Relaxed crystal structures

YNbN2 (P63/mmc), relaxed in HSE06:
{"group": "P6_3/mmc", "cell": {"a": 3.171, "c": 11}, "sites": [["Y", "2a", 0, 0, 0], ["Nb", "2c", "1/3", "2/3", 0.25], ["N", "4f", "1/3", "2/3", 0.6324]]}

TiMoN2 (P-6m2), no spin, relaxed in HSE06:
{"group": "P-6m2", "cell": {"a": 2.85, "c": 5.416}, "sites": [["Ti", "1c", "1/3", "2/3", 0], ["Mo", "1f", "2/3", "1/3", 0.5], ["N", "2g", 0, 0, 0.2567]]}
